Relaxed crystal structures

Tl2TeO6 (P312), relaxed in r2SCAN:
{"group": "P312", "cell": {"a": 5.481, "c": 4.65}, "sites": [["Te", "1a", 0, 0, 0], ["Tl", "1c", "1/3", "2/3", 0], ["Tl", "1f", "2/3", "1/3", 0.5], ["O", "6l", 0.2936, 0.2937, 0.2343]]}

PbO2 (I41/amd), relaxed in r2SCAN:
{"group": "I4_1/amd", "origin": 1, "cell": {"a": 4.228, "c": 10.743}, "sites": [["Pb", "4a", 0, 0, 0], ["O", "8e", 0, 0, 0.2021]]}
